Relaxed point defects in Cu2In2SeS3 (C2)

Each is one defect in a periodic cell, named by the atoms that it adds and removes. Nearby atoms may have rearranged, and its site needn't be the most stable one. Unless it was free, the lattice is the bulk crystal's, which may come from another functional.

One interstitial Ni atom (Cu12In12NiS18Se6, charge +2, atomic moments summing to 1.8 μB), loosely relaxed in r2SCAN:
49
Lattice="-3.8115 8.3863 -5.008 3.8115 8.3863 5.008 4.9406 0 -10.0207" pbc="T T T"
Cu 1.808 8.322 -13.092
S 2.471 6.851 -11.469
Se 4.919 9.895 -10.028
In 3.047 8.207 -9.486
In 3.06 2.703 -9.357
In 3.064 13.87 -9.378
S 1.161 9.621 -8.592
Cu 5.748 5.658 -8.184
Cu -0.661 8.33 -8.034
Cu 5.637 11.165 -8.039
S 3.673 1.033 -7.594
S 3.71 12.313 -7.555
S 3.76 6.77 -7.485
Cu 1.802 5.564 -6.993
Cu 1.794 11.164 -7.019
Ni 4.173 4.733 -6.613
S 6.269 4.136 -6.439
S 0.02 6.872 -6.411
S 6.329 9.735 -6.4
S 0.02 12.488 -6.42
In 4.355 13.825 -5.692
In 4.334 2.371 -5.641
In 4.427 8.345 -5.601
Se 2.516 4.298 -4.969
Se 2.459 9.91 -5.039
Se 2.479 15.475 -5.027
In 0.529 2.617 -4.429
In 0.575 8.258 -4.399
In 0.583 13.839 -4.401
S 4.925 6.877 -3.651
S -1.369 9.667 -3.667
S 4.921 12.497 -3.644
Cu 3.117 11.186 -3.056
Cu 3.145 5.594 -2.994
S 1.269 1.157 -2.553
S 1.225 6.743 -2.533
S 1.188 12.314 -2.527
Cu -0.682 5.556 -2.056
Cu 5.565 8.31 -2.007
Cu -0.715 11.118 -2.028
S 3.822 9.697 -1.461
In 1.923 2.663 -0.676
In 1.892 8.295 -0.713
In 1.905 13.819 -0.676
Se 0.018 4.318 -0.061
Se 0.017 15.475 -0.068
S 2.527 6.979 1.324
S 2.477 12.469 1.342
Cu 3.16 8.415 3

One interstitial Ni atom (Cu12In12NiS18Se6, charge +4, atomic moments summing to 1.8 μB), relaxed in r2SCAN:
49
Lattice="-3.8115 8.3863 -5.008 3.8115 8.3863 5.008 4.9406 0 -10.0207" pbc="T T T"
Cu 1.791 8.44 -13.023
S 2.481 6.945 -11.43
S 2.495 12.508 -11.431
Se 4.928 4.313 -9.992
Se 4.858 15.576 -10.002
In 3.062 2.626 -9.406
In 3.008 8.32 -9.408
In 2.97 13.874 -9.39
S 1.081 9.741 -8.659
Cu -0.689 8.419 -8.083
Cu 5.615 5.593 -8.031
Cu 5.567 11.141 -8.015
S 3.698 6.761 -7.572
S 3.674 1.161 -7.506
S 3.676 12.341 -7.545
Cu 1.761 11.205 -7.05
Cu 1.821 5.63 -7.047
S -0.031 6.941 -6.495
S 6.257 9.672 -6.407
S -0.018 12.5 -6.431
In 4.355 2.718 -5.678
In 4.335 8.242 -5.664
In 4.342 13.914 -5.739
Se 2.408 9.873 -5.098
Se 2.436 4.35 -5.039
Se 2.441 15.528 -5.047
In 0.542 2.696 -4.417
In 0.53 13.885 -4.431
In 0.542 8.25 -4.345
S 4.876 12.513 -3.685
S 4.871 6.919 -3.624
S -1.354 9.73 -3.623
Cu 3.118 11.046 -3.145
Cu 3.114 5.57 -3.031
S 1.213 1.171 -2.544
S 1.214 6.734 -2.501
S 1.301 12.376 -2.543
Ni 3.283 13.333 -2.255
Cu 5.581 8.379 -2.022
Cu -0.652 11.184 -1.981
Cu -0.679 5.603 -1.923
S 3.804 9.693 -1.418
In 1.883 2.67 -0.668
In 1.889 8.271 -0.645
In 1.728 13.849 -0.339
Se 0.001 9.925 -0.009
S 2.437 6.918 1.387
S 2.441 12.447 1.546
Cu 3.122 8.41 2.976

One interstitial Ni atom (Cu12In12NiS18Se6), relaxed in r2SCAN:
49
Lattice="-3.8115 8.3863 -5.008 3.8115 8.3863 5.008 4.9406 0 -10.0207" pbc="T T T"
Cu 1.836 8.326 -13.004
S 2.513 6.878 -11.389
S 2.456 12.479 -11.421
Se 4.928 9.913 -9.992
Se 4.93 15.504 -10.013
In 3.034 8.263 -9.378
In 2.985 13.895 -9.436
In 3.302 2.681 -9.205
S 1.102 9.656 -8.607
Cu 5.638 5.594 -8.021
Cu -0.688 8.319 -8.031
Cu 5.533 11.246 -7.936
S 3.594 12.377 -7.577
S 3.703 6.733 -7.531
S 3.753 1.094 -7.406
Cu 1.809 5.601 -6.982
Cu 1.739 11.152 -7.012
S -0.025 6.868 -6.391
S 6.239 9.696 -6.405
S 0.011 12.513 -6.4
In 4.352 8.249 -5.652
In 4.418 13.815 -5.669
In 4.384 2.674 -5.576
Ni 5.033 11.242 -5.374
Se 2.453 4.303 -5.005
Se 2.415 9.863 -5.03
Se 2.491 15.453 -5.024
In 0.536 2.674 -4.375
In 0.519 8.222 -4.365
In 0.569 13.859 -4.37
S 4.897 6.92 -3.622
S -1.368 9.684 -3.618
S 4.868 12.459 -3.556
Cu 3.133 5.577 -3.019
Cu 3.128 11.094 -3.048
S 1.247 1.171 -2.514
S 1.231 6.749 -2.491
S 1.207 12.317 -2.519
Cu -0.67 5.548 -2.016
Cu 5.595 8.36 -1.977
Cu -0.687 11.145 -1.982
S 3.803 9.676 -1.373
In 1.864 13.828 -0.655
In 1.959 2.656 -0.647
In 1.878 8.269 -0.62
Se 0.108 4.346 -0.021
S 2.477 6.922 1.4
S 2.426 12.486 1.38
Cu 3.193 8.369 3.014

One interstitial Ni atom (Cu12In12NiS18Se6, charge +1, atomic moments summing to 1 μB), loosely relaxed in r2SCAN:
49
Lattice="-3.8115 8.3863 -5.008 3.8115 8.3863 5.008 4.9406 0 -10.0207" pbc="T T T"
Cu 1.826 8.303 -13.087
S 2.479 6.86 -11.442
S 2.477 12.514 -11.442
Se 4.929 9.912 -10.032
In 3.052 8.236 -9.461
In 3.072 13.871 -9.403
In 3.07 2.693 -9.339
S 1.147 9.642 -8.606
Cu 5.721 5.648 -8.133
Cu -0.67 8.345 -8.034
Cu 5.644 11.176 -8.038
S 3.674 0.996 -7.605
S 3.714 12.33 -7.555
S 3.755 6.789 -7.515
Cu 1.834 5.571 -6.997
Cu 1.798 11.175 -7.032
Ni 4.16 4.669 -6.564
S 0.029 6.883 -6.427
S 6.325 9.74 -6.394
S 0.016 12.492 -6.418
In 4.324 2.365 -5.667
In 4.364 13.829 -5.68
In 4.421 8.335 -5.625
Se 2.478 4.315 -4.955
Se 2.463 9.908 -5.045
Se 2.474 15.47 -5.023
In 0.539 2.615 -4.43
In 0.574 8.254 -4.409
In 0.567 13.845 -4.396
S 4.928 6.874 -3.669
S -1.365 9.664 -3.678
S 4.931 12.494 -3.637
Cu 3.125 11.182 -3.056
Cu 3.148 5.609 -2.987
S 1.253 1.16 -2.547
S 1.218 6.749 -2.533
S 1.195 12.318 -2.534
Cu -0.682 5.551 -2.045
Cu 5.556 8.297 -2.01
Cu -0.7 11.102 -2.043
S 3.819 9.689 -1.459
In 1.916 2.667 -0.68
In 1.886 8.292 -0.708
In 1.92 13.826 -0.689
Se 0.033 15.477 -0.071
Se 0.017 4.315 -0.043
S 2.505 6.972 1.322
S 2.483 12.476 1.334
Cu 3.142 8.407 2.99

One interstitial Ni atom (Cu12In12NiS18Se6, charge +3, atomic moments summing to 0.9 μB), loosely relaxed in r2SCAN:
49
Lattice="-3.8115 8.3863 -5.008 3.8115 8.3863 5.008 4.9406 0 -10.0207" pbc="T T T"
Cu 1.809 8.317 -13.093
S 2.477 6.849 -11.472
Se 4.92 9.901 -10.031
In 3.054 8.207 -9.488
In 3.058 2.704 -9.366
In 3.06 13.868 -9.372
S 1.166 9.617 -8.584
Cu 5.742 5.661 -8.171
Cu -0.66 8.336 -8.039
Cu 5.645 11.167 -8.044
S 3.677 1.034 -7.598
S 3.717 12.311 -7.555
S 3.765 6.771 -7.481
Cu 1.804 5.578 -6.987
Cu 1.8 11.167 -7.02
Ni 4.151 4.731 -6.629
S 6.247 4.131 -6.434
S 0.021 6.875 -6.417
S 6.333 9.733 -6.407
S 0.023 12.486 -6.429
In 4.358 13.821 -5.684
In 4.34 2.358 -5.638
In 4.426 8.35 -5.596
Se 2.522 4.296 -4.977
Se 2.46 9.918 -5.036
Se 2.48 15.475 -5.028
In 0.529 2.61 -4.427
In 0.571 8.265 -4.401
In 0.583 13.833 -4.404
S -1.378 9.674 -3.659
S 4.918 6.879 -3.643
S 4.923 12.499 -3.634
Cu 3.12 11.189 -3.052
Cu 3.141 5.589 -3.002
S 1.266 1.15 -2.551
S 1.226 6.743 -2.539
S 1.187 12.309 -2.526
Cu -0.676 5.557 -2.054
Cu 5.572 8.313 -2.007
Cu -0.721 11.133 -2.026
S 3.828 9.696 -1.465
In 1.919 2.663 -0.676
In 1.893 8.292 -0.712
In 1.905 13.82 -0.677
Se 0.02 4.32 -0.056
Se 0.011 15.472 -0.068
S 2.525 6.971 1.324
S 2.481 12.473 1.347
Cu 3.157 8.406 2.995
